Relaxed crystal structures

Sr2Al2O5 (P-3m1), relaxed in r2SCAN:
{"group": "P-3m1", "cell": {"a": 3.486, "c": 11.458}, "sites": [["Sr", "2d", "1/3", "2/3", 0.1342], ["Al", "2d", "1/3", "2/3", 0.5969], ["O", "1a", 0, 0, 0], ["O", "2d", "1/3", "2/3", 0.4329], ["O", "2d", "1/3", "2/3", 0.7442]]}

Sr2Al2O5 (C2/c), relaxed in r2SCAN:
{"group": "C2/c", "cell": {"a": 7.969, "b": 7.845, "c": 7.816, "beta": 89.17}, "sites": [["Sr", "8f", 0.2735, 0.9709, 0.1963], ["Al", "8f", 0.0286, 0.2203, 0.0275], ["O", "4a", 0, 0, 0], ["O", "4c", 0.25, 0.25, 0], ["O", "4e", 0, 0.2547, 0.25], ["O", "8f", 0.8973, 0.3492, 0.9149]]}

Sr2Al2O5 (Pca21), relaxed in r2SCAN:
{"group": "Pca2_1", "cell": {"a": 10.05, "b": 5.273, "c": 9.351}, "sites": [["Sr", "4a", -0.0047, 0.4871, 0.005], ["Sr", "4a", 0.2582, 0.5419, 0.2566], ["Al", "4a", 0.2119, 0.0622, 0.9727], ["Al", "4a", 0.042, 0.0066, 0.268], ["O", "4a", 0.1176, 0.8951, 0.1054], ["O", "4a", 0.1086, 0.1339, 0.8217], ["O", "4a", 0.1516, 0.8902, 0.405], ["O", "4a", 0.2559, 0.373, 0.0177], ["O", "4a", 0.0175, 0.3356, 0.259]]}

Sr2Al2O5 (Cc), relaxed in r2SCAN:
{"group": "Cc", "cell": {"a": 7.932, "b": 7.909, "c": 7.798, "beta": 91.28}, "sites": [["Sr", "4a", 0, 0.0163, 0], ["Sr", "4a", 0.0551, 0.4721, 0.5962], ["Al", "4a", 0.2658, 0.2034, 0.3273], ["Al", "4a", 0.3221, 0.2322, 0.7713], ["O", "4a", 0.0474, 0.2348, 0.2791], ["O", "4a", 0.2233, 0.3961, 0.872], ["O", "4a", 0.2849, 0.251, 0.548], ["O", "4a", 0.2933, 0.0204, 0.8293], ["O", "4a", 0.4168, 0.3015, 0.2092]]}

Sr2Al2O5 (P21/c), relaxed in r2SCAN:
{"group": "P2_1/c", "cell": {"a": 5.23, "b": 9.894, "c": 9.497, "beta": 90.51}, "sites": [["Sr", "2b", 0.5, 0, 0], ["Sr", "2d", 0.5, 0, 0.5], ["Sr", "4e", 0.5503, 0.2583, 0.2458], ["Al", "4e", 0.0644, 0.2309, 0.9548], ["Al", "4e", 0.0128, 0.039, 0.2311], ["O", "4e", 0.8987, 0.1423, 0.0879], ["O", "4e", 0.1161, 0.121, 0.8079], ["O", "4e", 0.898, 0.1249, 0.385], ["O", "4e", 0.382, 0.2601, 0.004], ["O", "4e", 0.3455, 0.0182, 0.2458]]}

Sr2Al2O5 (P-1), relaxed in r2SCAN:
{"group": "P-1", "cell": {"a": 6.261, "b": 9.762, "c": 10.239, "alpha": 114.8, "beta": 99.45, "gamma": 103.4}, "sites": [["Sr", "2i", 0.161, 0.35, 0.4439], ["Sr", "2i", 0.1977, 0.9888, 0.9077], ["Sr", "2i", 0.2386, 0.158, 0.6538], ["Sr", "2i", 0.259, 0.4435, 0.1141], ["Al", "2i", 0.1936, 0.5696, 0.7832], ["Al", "2i", 0.209, 0.798, 0.1367], ["Al", "2i", 0.2634, 0.7442, 0.432], ["Al", "2i", 0.454, 0.1661, 0.2583], ["O", "2i", 0.0647, 0.186, 0.863], ["O", "2i", 0.0906, 0.5369, 0.3477], ["O", "2i", 0.1043, 0.8586, 0.5243], ["O", "2i", 0.1778, 0.6246, 0.9671], ["O", "2i", 0.2134, 0.2008, 0.1796], ["O", "2i", 0.278, 0.7371, 0.7532], ["O", "2i", 0.3335, 0.7621, 0.2794], ["O", "2i", 0.3538, 0.4467, 0.7238], ["O", "2i", 0.411, 0.9609, 0.1387], ["O", "2i", 0.4708, 0.2222, 0.4471]]}
